Relaxed structures from a DFT study of these cases:
- an O vacancy with added N near the interface of amorphous HfO2 on amorphous In3GaZn2O8
- an O vacancy near the interface of amorphous HfO2 on amorphous In3GaZn2O8

They can include metastable forms and reference structures, such as a clean host or a free molecule. Learned potentials proposed many of the starting structures, and made any amorphous part.

A periodic cell (Ga10Hf40In30NO159Zn20, charge +3), relaxed in r2SCAN:
260
Lattice="11 0 0 0 11 0 0 0 26.6804" pbc="T T T"
O 7.901 0.962 0.023
In 1.716 9.258 0.226
O 4.34 5.728 0.336
O 5.034 0.059 0.536
Ga 0.873 4.085 0.733
O 3.435 8.239 0.731
In 9.666 1.826 0.92
Zn 5.034 1.945 0.939
O 10.555 5.398 0.927
O 0.376 7.815 1.13
O 6.973 5.285 1.44
Zn 6.92 7.414 1.434
O 7.516 9.573 1.405
O 8.866 7.291 1.603
In 9.658 9.358 1.767
O 0.577 2.637 1.917
In 4.827 9.461 1.874
O 0.744 10.223 1.911
Zn 7.252 0.424 1.988
In 1.898 0.972 1.96
O 1.939 5.03 2.056
In 3.659 6.49 2.118
O 3.544 2.248 2.33
In 8.866 5.248 2.303
Zn 5.885 4.112 2.442
Ga 0.724 6.469 2.389
O 9.233 0.398 2.453
O 6.261 2.221 2.59
O 9.08 3.176 2.735
O 5.387 7.597 2.783
O 3.205 10.518 2.964
Zn 2.975 3.809 3.329
O 2.105 7.36 3.284
O 5.925 10.631 3.336
Zn 4.612 1 3.41
O 4.571 4.99 3.505
O 10.559 5.815 3.677
In 1.607 9.3 3.677
Zn 7.725 2.342 3.921
In 10.931 3.463 3.896
O 10.278 9.055 3.874
O 0.646 1.274 4.156
O 7.946 5.587 4.248
In 9.938 0.088 4.456
In 5.763 6.539 4.665
In 9.296 7.331 4.667
O 1.846 3.665 4.946
O 7.331 7.998 4.935
O 8.002 0.623 4.981
In 6.666 9.862 5.09
O 3.86 1.539 5.199
O 7.087 3.086 5.631
O 3.789 6.805 5.648
O 9.867 3.567 5.692
O 1.839 9.331 5.741
Ga 8.119 4.622 5.843
O 4.696 9.538 6.002
In 1.254 1.618 6.093
N 3.37 0.983 6.177
In 2.601 5.195 6.234
O 6.317 5.481 6.38
Ga 3.297 8.385 6.437
O 10.607 0.177 6.508
O 9.902 8.003 6.555
In 7.623 1.45 6.93
Zn 5.527 3.627 6.89
Zn 0.313 9.275 6.925
O 6.905 10.419 7.145
Ga 4.885 10.92 7.22
O 5.561 1.67 7.404
O 8.837 5.335 7.43
O 3.802 4.172 7.524
O 1 5.518 7.456
In 10.553 4.021 7.721
Ga 9.181 7.078 7.931
O 0.871 2.268 8.031
O 9.008 2.321 8.169
Zn 6.342 6.121 8.16
O 2.801 8.098 8.198
In 10.356 0.626 8.602
O 7.566 7.578 8.729
O 6.323 4.09 8.827
O 0.597 9.859 8.799
Zn 1.492 6.729 8.929
O 4.557 10.5 8.968
In 7.142 9.696 9.07
O 10.453 7.063 9.289
Zn 5.389 1.388 9.446
Zn 2.027 2.126 9.543
In 4.302 4.496 9.569
In 2.614 9.716 9.609
O 9.151 10.027 9.643
O 7.163 0.835 9.685
In 8.036 3.502 9.757
O 10.067 4.287 9.822
O 5.275 6.445 9.821
O 3.947 2.475 9.916
O 2.63 5.682 10.232
Ga 10.56 8.841 10.239
O 10.409 1.248 10.56
O 2.271 0.493 10.66
O 1.373 8.106 10.707
Ga 9.815 5.974 10.8
In 7.004 7.098 11.004
O 6.454 9.119 10.957
O 8.024 5.302 11.173
In 3.777 7.196 11.157
In 8.518 0.585 11.255
O 1.608 2.988 11.274
O 9.132 7.728 11.311
O 3.622 9.211 11.517
O 8.401 2.705 11.7
In 10.547 3.07 11.685
Ga 5.199 10.102 11.842
Zn 0.778 0.429 11.89
In 3.569 1.951 11.97
O 4.047 4.114 12.078
In 2.019 4.836 12.129
O 10.808 9.724 12.067
O 5.417 0.903 12.212
O 10.861 5.279 12.186
O 5.429 6.798 12.548
In 1.326 8.37 12.818
Zn 8.027 4.24 12.909
O 7.957 10.632 12.97
O 2.633 6.649 13.129
In 9.145 8.82 13.126
O 10.768 1.529 13.183
Ga 4.982 5.128 13.267
O 2.56 0.972 13.523
O 5.222 9.849 13.739
O 6.376 4.09 13.78
O 10.705 7.52 13.871
O 1.213 3.951 13.959
O 7.742 7.666 14.039
Zn 5.899 8.005 14.078
Hf 6.387 0.459 14.292
O 9.214 4.54 14.393
Hf 10.953 5.6 14.403
Zn 3.351 10.405 14.391
Hf 1.185 2.057 14.714
O 2.259 8.778 14.668
Zn 9.829 0.716 14.775
O 4.314 5.328 14.994
O 5.172 1.936 15.079
O 8.108 0.415 15.384
Hf 3.142 7.02 15.382
O 0.528 10.947 15.374
Zn 8.282 6.738 15.592
O 10.461 2.424 15.706
O 4.9 7.999 15.708
Hf 5.815 3.911 15.773
O 1.476 5.946 15.821
O 2.474 2.401 16.223
O 9.979 5.953 16.248
O 5.881 10.793 16.194
O 7.476 2.786 16.339
O 3.124 10.731 16.315
Hf 9.241 3.861 16.444
O 6.949 5.457 16.378
Hf 1.363 9.739 16.709
Hf 4.343 1.225 16.874
O 7.645 7.966 17.043
Hf 5.821 8.959 17.243
Hf 7.794 0.921 17.337
O 4.676 3.416 17.346
O 2.514 7.851 17.284
O 10.807 8.296 17.37
O 0.135 4.134 17.59
Hf 0.645 6.422 17.672
O 9.495 10.697 17.651
Hf 2.011 3.329 17.921
O 9.226 2.095 18.246
O 8.616 4.654 18.212
O 5.953 1.29 18.322
Hf 9.051 8.819 18.339
Hf 7.072 6.033 18.359
O 5.316 7.405 18.44
O 4.5 9.93 18.538
O 7.24 10.048 18.533
O 1.294 10.679 18.484
O 3.361 1.895 18.678
O 2.188 5.197 18.707
O 0.884 2.145 19.119
Hf 10.48 0.575 19.242
Hf 5.244 3.014 19.448
Hf 10.049 3.691 19.439
O 5.984 4.832 19.369
Hf 3.603 8.166 19.379
O 10.676 5.883 19.502
O 8.347 7.2 19.487
O 1.485 7.727 19.727
O 10.015 9.499 19.995
Hf 2.508 0.677 20.094
Hf 5.915 10.726 20.06
O 6.825 2.427 20.51
Hf 1.529 5.787 20.641
O 3.623 6.593 20.648
O 4.518 1.049 20.732
O 9.819 1.955 20.709
O 8.713 4.511 20.734
O 2.723 9.71 20.734
O 5.097 9.055 20.919
O 0.64 0.192 21.006
O 0.492 3.999 21.03
O 4.275 3.693 21.128
Hf 9.297 6.356 21.14
Hf 0.706 9.078 21.188
O 7.351 10.679 21.403
O 2.303 1.928 21.716
O 0.106 6.984 21.881
Hf 7.503 3.468 21.992
Hf 0.324 2.146 22.076
O 8.028 7.614 22.094
Hf 4.405 5.495 22.192
O 6.417 5.188 22.388
O 2.27 5.637 22.529
Hf 4.154 2.155 22.643
Hf 3.908 9.133 22.587
Hf 8.201 9.526 22.672
O 1.962 8.564 22.816
O 10.214 9.407 22.79
O 4.206 0.031 23.115
O 8.868 5.364 23.091
O 6.197 2.355 23.264
O 8.896 2.599 23.292
O 4.792 7.363 23.275
O 4.04 4.061 23.605
O 0.616 0.669 23.721
O 0.454 3.247 23.807
Hf 7.265 6.565 23.787
Hf 1.357 6.863 23.813
O 7.259 8.62 24.271
O 8.605 10.905 24.291
Hf 9.743 4.184 24.531
O 3.228 1.842 24.557
Hf 7.507 1.715 24.694
Hf 10.522 10.24 24.672
O 6.139 0.175 24.949
O 10.935 5.9 24.897
O 3.729 9.194 24.865
O 5.76 5.802 25.002
O 2.804 6.287 25.055
Hf 4.131 0.114 25.244
O 0.604 8.492 25.224
Hf 1.194 1.89 25.257
O 8.094 3.486 25.535
O 8.393 6.25 25.515
Hf 3.876 4.323 25.569
Hf 4.479 7.372 25.571
Hf 7.316 9.835 26.028
O 10.847 0.559 26.2
O 10.643 3.128 26.194
O 9.32 9.11 26.178
O 5.37 3.165 26.252
O 2.211 3.496 26.3
Zn 6.814 4.723 26.285
Hf 10.04 7.092 26.331
O 2.385 0.314 26.497
O 5.985 8.324 26.594

A periodic cell (Ga10Hf40In30NO159Zn20, charge +3), relaxed in r2SCAN:
260
Lattice="11 0 0 0 11 0 0 0 26.6804" pbc="T T T"
O 7.881 0.972 0.024
In 1.729 9.249 0.228
O 4.313 5.742 0.35
O 5.042 0.037 0.542
Ga 0.828 4.114 0.706
O 3.46 8.264 0.763
In 9.622 1.845 0.919
O 10.505 5.417 0.926
Zn 5.011 1.908 1.031
O 0.398 7.794 1.123
O 6.943 5.323 1.43
Zn 6.906 7.426 1.424
O 7.419 9.626 1.468
O 8.856 7.352 1.65
In 9.622 9.409 1.782
In 1.846 0.969 1.924
O 0.539 2.672 1.885
O 0.712 10.203 1.888
O 1.903 5.036 2.05
In 4.869 9.507 1.952
Zn 7.205 0.449 2.12
In 3.637 6.523 2.122
In 8.83 5.279 2.288
O 3.505 2.196 2.382
Zn 5.861 4.127 2.425
Ga 0.701 6.473 2.393
O 9.213 0.42 2.478
O 6.272 2.252 2.601
O 9.047 3.21 2.734
O 5.378 7.613 2.795
O 3.162 10.466 2.926
Zn 2.973 3.818 3.263
O 2.08 7.328 3.336
O 4.539 5.011 3.498
O 5.869 10.687 3.54
Zn 4.399 0.944 3.661
O 10.518 5.847 3.678
In 1.597 9.277 3.672
Zn 7.7 2.374 3.942
In 10.893 3.503 3.854
O 10.306 9.107 3.913
O 0.648 1.278 3.993
O 7.865 5.641 4.201
In 9.983 0.14 4.495
In 5.769 6.585 4.643
In 9.281 7.376 4.655
O 1.829 3.674 4.928
O 8.082 0.714 5.003
O 7.332 8.049 4.986
In 6.766 9.942 5.286
O 3.635 1.293 5.4
O 9.792 3.704 5.615
In 1.652 1.592 5.728
O 7.061 3.079 5.689
O 3.812 6.847 5.686
Ga 8.018 4.681 5.789
O 1.973 9.38 5.755
In 2.653 5.2 6.221
O 6.241 5.47 6.345
O 4.861 9.585 6.337
O 10.961 0.37 6.508
O 9.982 8.044 6.533
Ga 3.39 8.414 6.528
Ga 4.396 0.306 6.731
Zn 5.489 3.561 6.845
Zn 0.434 9.277 6.91
In 7.664 1.476 6.998
O 7.584 10.382 7.215
O 8.756 5.469 7.339
O 5.569 1.521 7.403
O 3.772 4.073 7.508
O 1.058 5.395 7.502
In 10.4 4.162 7.62
Ga 9.14 7.199 7.898
N 2.907 0.164 8.02
O 2.183 1.205 7.967
O 9.259 2.321 8.042
Zn 6.404 6.045 8.154
O 2.799 8.071 8.246
In 10.196 0.433 8.559
O 7.521 7.589 8.719
O 6.352 4.032 8.757
O 0.484 9.751 8.825
Zn 1.471 6.681 8.978
In 6.986 9.678 9.053
O 10.412 7.012 9.243
Zn 5.433 1.331 9.433
In 4.319 4.429 9.544
O 4.946 10.412 9.549
O 7.347 1.238 9.624
In 2.57 9.631 9.704
O 9.039 10.017 9.745
Zn 2.05 1.943 9.823
In 8.022 3.367 9.778
O 10.037 4.247 9.753
O 5.301 6.366 9.817
O 3.991 2.424 9.996
O 2.649 5.616 10.233
Ga 10.499 8.77 10.272
O 10.529 1.239 10.45
O 1.316 8.02 10.699
Ga 9.801 5.907 10.761
O 2.354 0.355 10.881
In 7.025 7.062 11.005
O 8.013 5.241 11.149
O 6.608 9.096 11.089
In 3.822 7.095 11.173
In 8.56 0.574 11.256
O 1.612 2.976 11.312
O 9.162 7.659 11.314
O 3.594 9.074 11.572
Ga 5.15 10.12 11.609
In 10.566 3.042 11.687
O 8.481 2.677 11.764
Zn 0.776 0.37 11.955
In 3.712 1.967 12.118
O 4.048 4.102 12.133
O 10.806 9.677 12.063
O 5.522 0.889 12.192
In 2.022 4.818 12.16
O 10.856 5.229 12.153
O 5.461 6.754 12.553
In 1.351 8.331 12.809
Zn 8.033 4.226 12.917
O 8.064 10.669 13.013
O 2.647 6.612 13.141
In 9.145 8.792 13.123
O 10.776 1.49 13.172
Ga 4.999 5.121 13.311
O 2.619 1.003 13.599
O 5.203 9.865 13.645
O 6.382 4.053 13.786
O 10.714 7.487 13.852
O 1.188 3.922 13.96
O 7.731 7.668 14.042
Zn 5.888 8.063 14.015
Hf 6.384 0.42 14.259
O 9.202 4.547 14.405
Hf 10.948 5.581 14.412
Zn 3.387 10.365 14.391
Hf 1.172 2.024 14.74
O 2.255 8.76 14.668
Zn 9.79 0.695 14.752
O 4.322 5.314 15.027
O 5.177 1.917 15.062
O 8.084 0.381 15.412
Hf 3.145 7.012 15.401
O 0.507 10.939 15.37
Zn 8.269 6.727 15.587
O 10.426 2.409 15.693
O 4.906 8.002 15.674
Hf 5.822 3.883 15.784
O 1.473 5.93 15.823
O 2.457 2.4 16.237
O 5.84 10.762 16.172
O 9.976 5.946 16.255
O 3.101 10.723 16.313
O 7.475 2.768 16.355
O 6.961 5.431 16.379
Hf 9.23 3.854 16.454
Hf 1.35 9.734 16.71
Hf 4.338 1.206 16.864
O 7.639 7.948 17.048
Hf 5.815 8.944 17.23
Hf 7.793 0.908 17.347
O 4.676 3.389 17.345
O 2.509 7.844 17.284
O 10.799 8.286 17.375
O 0.126 4.119 17.596
Hf 0.635 6.411 17.673
O 9.493 10.686 17.665
Hf 2.004 3.321 17.936
O 8.609 4.645 18.227
O 5.944 1.27 18.322
O 9.225 2.086 18.255
Hf 9.043 8.809 18.345
Hf 7.062 6.024 18.359
O 5.298 7.388 18.427
O 4.493 9.914 18.535
O 7.23 10.033 18.526
O 1.284 10.671 18.487
O 3.356 1.882 18.679
O 2.179 5.194 18.713
O 0.881 2.136 19.133
Hf 10.474 0.568 19.251
Hf 10.038 3.687 19.449
O 5.971 4.819 19.359
Hf 3.6 8.158 19.387
Hf 5.236 2.998 19.451
O 10.667 5.883 19.506
O 8.328 7.193 19.495
O 1.484 7.727 19.737
O 10.006 9.486 20.006
Hf 2.501 0.672 20.099
Hf 5.902 10.712 20.055
O 6.823 2.43 20.51
Hf 1.52 5.789 20.647
O 4.514 1.042 20.737
O 9.814 1.951 20.717
O 3.617 6.585 20.658
O 2.715 9.708 20.744
O 8.713 4.513 20.754
O 5.083 9.045 20.921
O 0.632 0.187 21.014
O 0.49 3.998 21.031
O 4.28 3.692 21.141
Hf 9.281 6.365 21.151
Hf 0.698 9.077 21.199
O 7.339 10.678 21.396
O 2.297 1.928 21.719
O 0.094 6.989 21.887
Hf 7.476 3.482 21.995
Hf 0.318 2.15 22.077
O 8.012 7.63 22.101
Hf 4.393 5.496 22.209
O 6.405 5.207 22.393
O 2.255 5.641 22.539
Hf 3.899 9.136 22.597
Hf 4.143 2.156 22.653
Hf 8.197 9.54 22.677
O 1.955 8.566 22.831
O 10.21 9.417 22.808
O 4.189 0.032 23.129
O 8.847 5.395 23.105
O 6.18 2.364 23.271
O 8.876 2.62 23.291
O 4.794 7.375 23.292
O 4.027 4.061 23.62
O 0.601 0.681 23.729
O 0.435 3.262 23.804
Hf 7.241 6.596 23.804
Hf 1.342 6.867 23.821
O 7.26 8.655 24.28
O 8.597 10.929 24.292
Hf 9.72 4.202 24.528
O 3.213 1.85 24.568
Hf 7.5 1.722 24.696
Hf 10.503 10.263 24.69
O 6.122 0.193 24.947
O 10.917 5.915 24.912
O 3.708 9.201 24.889
O 5.736 5.796 25.011
O 2.788 6.303 25.065
O 0.568 8.506 25.239
Hf 4.116 0.124 25.259
Hf 1.174 1.913 25.255
O 8.064 3.505 25.531
O 8.373 6.292 25.531
Hf 3.865 4.325 25.586
Hf 4.466 7.381 25.596
Hf 7.279 9.874 26.06
O 10.832 0.592 26.209
O 10.607 3.148 26.182
O 9.29 9.154 26.232
O 5.317 3.167 26.34
O 2.18 3.521 26.295
Zn 6.78 4.716 26.29
Hf 10.027 7.125 26.337
O 2.369 0.321 26.502
O 6.009 8.306 26.575

A periodic cell (Ga10Hf40In30NO159Zn20, charge +3), relaxed in r2SCAN:
260
Lattice="11 0 0 0 11 0 0 0 26.6804" pbc="T T T"
In 1.715 9.249 0.253
O 4.313 5.754 0.359
O 5.029 0.022 0.533
Ga 0.824 4.094 0.714
O 3.456 8.266 0.757
In 9.61 1.843 0.913
O 10.5 5.401 0.919
Zn 4.961 1.87 1.093
O 0.407 7.77 1.124
O 6.963 5.345 1.427
Zn 6.898 7.431 1.436
O 7.38 9.64 1.486
O 8.853 7.35 1.668
In 9.596 9.401 1.777
O 0.538 2.64 1.878
O 0.676 10.191 1.906
In 1.813 0.951 1.967
O 1.913 5.008 2.042
In 4.846 9.507 1.958
Zn 7.176 0.469 2.13
In 3.633 6.521 2.133
Zn 5.819 4.125 2.317
In 8.835 5.264 2.307
O 9.201 0.411 2.436
Ga 0.709 6.442 2.39
O 3.5 2.137 2.481
O 6.351 2.29 2.49
O 9.081 3.21 2.745
O 5.367 7.611 2.792
O 3.097 10.403 2.94
Zn 2.981 3.801 3.302
O 2.078 7.296 3.345
O 4.567 4.998 3.487
O 5.757 10.75 3.528
O 10.523 5.822 3.667
In 1.536 9.229 3.705
Zn 4.177 0.831 3.832
Zn 7.66 2.444 3.912
In 10.929 3.495 3.872
O 10.268 9.094 3.909
O 0.627 1.326 4.096
O 7.926 5.604 4.282
In 9.935 0.151 4.442
In 5.8 6.533 4.634
In 9.246 7.367 4.615
O 8.005 0.717 4.889
O 1.849 3.712 4.927
O 7.291 8.058 4.887
In 6.678 9.933 5.212
O 3.379 1.179 5.573
O 7.113 3.133 5.679
O 9.885 3.636 5.68
O 3.881 6.846 5.718
O 1.867 9.245 5.777
Ga 8.172 4.642 5.881
In 1.424 1.629 5.973
In 2.656 5.216 6.198
O 4.783 9.611 6.289
O 6.349 5.527 6.421
O 10.716 0.176 6.459
O 9.915 7.866 6.527
Ga 3.34 8.402 6.529
Ga 4.387 0.346 6.803
Zn 0.253 9.23 6.843
In 7.726 1.436 6.881
Zn 5.566 3.627 6.859
O 7.524 10.352 7.097
O 5.638 1.567 7.282
O 1.058 5.488 7.448
O 3.873 4.213 7.507
O 8.818 5.223 7.558
In 10.642 3.967 7.684
O 0.992 2.201 7.94
Ga 9.165 7.001 7.921
Zn 6.157 6.388 8.039
O 9.108 2.319 8.135
O 2.862 8.04 8.296
In 10.392 0.599 8.559
N 3.821 10.717 8.591
O 7.573 7.6 8.707
O 0.464 9.738 8.757
O 6.28 3.728 8.928
Zn 1.481 6.67 8.933
In 7.254 9.764 9.013
Zn 5.698 1.807 9.326
O 10.424 7.024 9.286
O 4.827 10.734 9.312
Zn 2.031 2.052 9.536
In 4.288 4.452 9.57
O 7.258 0.852 9.671
In 8.172 3.584 9.682
In 2.318 9.585 9.734
O 10.207 4.271 9.817
O 5.324 6.364 9.769
O 9.165 10.05 9.785
O 3.969 2.39 9.852
O 2.657 5.687 10.244
Ga 10.464 8.782 10.287
O 10.494 1.245 10.523
O 2.247 0.45 10.704
Ga 9.875 5.952 10.805
O 1.244 8.018 10.761
O 6.366 9.087 10.809
In 7.056 7.106 10.934
O 8.078 5.303 11.111
In 3.849 7.167 11.137
In 8.582 0.624 11.272
O 1.684 2.988 11.25
O 9.143 7.71 11.352
O 3.596 9.165 11.473
O 8.478 2.736 11.648
In 10.621 3.058 11.668
Ga 5.183 10.094 11.784
In 3.596 1.921 11.935
Zn 0.78 0.413 11.955
O 4.103 4.104 12.023
O 10.822 9.712 12.143
O 5.423 0.881 12.215
In 2.067 4.827 12.151
O 10.904 5.269 12.199
O 5.493 6.774 12.498
Zn 8.067 4.211 12.883
In 1.314 8.325 12.864
O 7.924 10.608 12.929
O 2.679 6.645 13.126
O 10.757 1.535 13.191
Ga 5.037 5.106 13.235
In 9.15 8.83 13.172
O 2.569 0.957 13.509
O 5.206 9.812 13.689
O 6.418 4.064 13.76
O 1.243 3.923 13.949
O 10.694 7.482 13.902
O 7.747 7.671 14.063
Zn 5.901 7.987 14.059
Hf 6.378 0.423 14.271
O 9.226 4.517 14.393
Hf 10.963 5.563 14.419
Zn 3.355 10.384 14.388
Hf 1.208 2.033 14.722
O 2.269 8.753 14.685
Zn 9.84 0.718 14.812
O 4.343 5.308 14.953
O 5.182 1.917 15.066
O 8.106 0.394 15.366
Hf 3.157 6.993 15.387
O 0.541 10.933 15.371
Zn 8.291 6.721 15.601
O 10.487 2.42 15.716
O 4.912 7.975 15.697
Hf 5.83 3.889 15.758
O 1.492 5.913 15.828
O 2.487 2.399 16.226
O 5.874 10.764 16.176
O 7.487 2.763 16.328
O 9.985 5.929 16.258
O 3.126 10.726 16.307
O 6.957 5.435 16.375
Hf 9.243 3.843 16.457
Hf 1.374 9.72 16.719
Hf 4.352 1.217 16.872
O 7.644 7.946 17.049
Hf 5.82 8.941 17.245
Hf 7.795 0.902 17.33
O 4.702 3.398 17.334
O 2.516 7.837 17.281
O 10.809 8.281 17.372
O 0.133 4.122 17.605
O 9.494 10.683 17.646
Hf 0.651 6.409 17.683
Hf 2.005 3.318 17.928
O 9.227 2.083 18.235
O 8.611 4.638 18.22
O 5.958 1.275 18.319
Hf 9.05 8.804 18.343
Hf 7.069 6.02 18.361
O 5.311 7.389 18.441
O 4.5 9.915 18.536
O 7.237 10.032 18.527
O 1.297 10.666 18.484
O 3.366 1.89 18.678
O 2.191 5.183 18.717
O 0.888 2.128 19.12
Hf 10.481 0.564 19.242
O 5.976 4.823 19.368
Hf 3.611 8.155 19.404
Hf 5.243 3.004 19.457
Hf 10.042 3.683 19.45
O 10.674 5.878 19.506
O 8.34 7.189 19.491
O 1.491 7.718 19.733
O 10.014 9.49 19.995
Hf 2.507 0.674 20.101
Hf 5.909 10.714 20.061
O 6.827 2.431 20.511
O 4.517 1.041 20.736
O 9.82 1.942 20.701
O 8.712 4.507 20.746
Hf 1.525 5.78 20.654
O 3.62 6.58 20.67
O 2.718 9.707 20.744
O 5.085 9.045 20.922
O 0.636 0.184 21.007
O 0.49 3.989 21.03
O 4.285 3.689 21.148
Hf 9.285 6.356 21.156
Hf 0.704 9.073 21.2
O 7.345 10.674 21.396
O 2.296 1.925 21.72
O 0.1 6.981 21.883
Hf 7.478 3.483 22.001
Hf 0.314 2.14 22.082
O 8.013 7.617 22.097
Hf 4.393 5.489 22.228
O 6.404 5.202 22.399
O 2.253 5.63 22.547
Hf 3.902 9.132 22.606
Hf 4.144 2.151 22.662
Hf 8.204 9.527 22.672
O 1.957 8.559 22.829
O 10.217 9.404 22.799
O 4.187 0.029 23.127
O 8.846 5.382 23.099
O 6.184 2.355 23.268
O 8.89 2.609 23.276
O 4.8 7.369 23.294
O 4.034 4.049 23.636
O 0.603 0.67 23.726
O 0.436 3.252 23.805
Hf 7.24 6.591 23.811
Hf 1.345 6.862 23.829
O 7.267 8.648 24.275
O 8.606 10.913 24.274
Hf 9.72 4.194 24.528
O 3.212 1.838 24.574
Hf 7.516 1.697 24.679
Hf 10.506 10.251 24.69
O 6.119 0.183 24.938
O 10.916 5.908 24.907
O 3.711 9.195 24.88
O 5.735 5.789 25.017
O 2.789 6.297 25.067
O 0.567 8.497 25.245
Hf 4.111 0.115 25.267
Hf 1.172 1.899 25.262
O 8.046 3.493 25.506
O 8.38 6.275 25.526
Hf 3.858 4.328 25.605
Hf 4.466 7.381 25.606
Hf 7.272 9.873 26.065
O 10.829 0.577 26.201
O 10.595 3.137 26.179
O 9.28 9.142 26.238
O 2.169 3.514 26.288
Zn 6.787 4.71 26.292
Hf 10.03 7.111 26.344
O 5.275 3.194 26.44
O 2.363 0.316 26.521
O 6.02 8.295 26.565
O 7.893 0.954 26.668
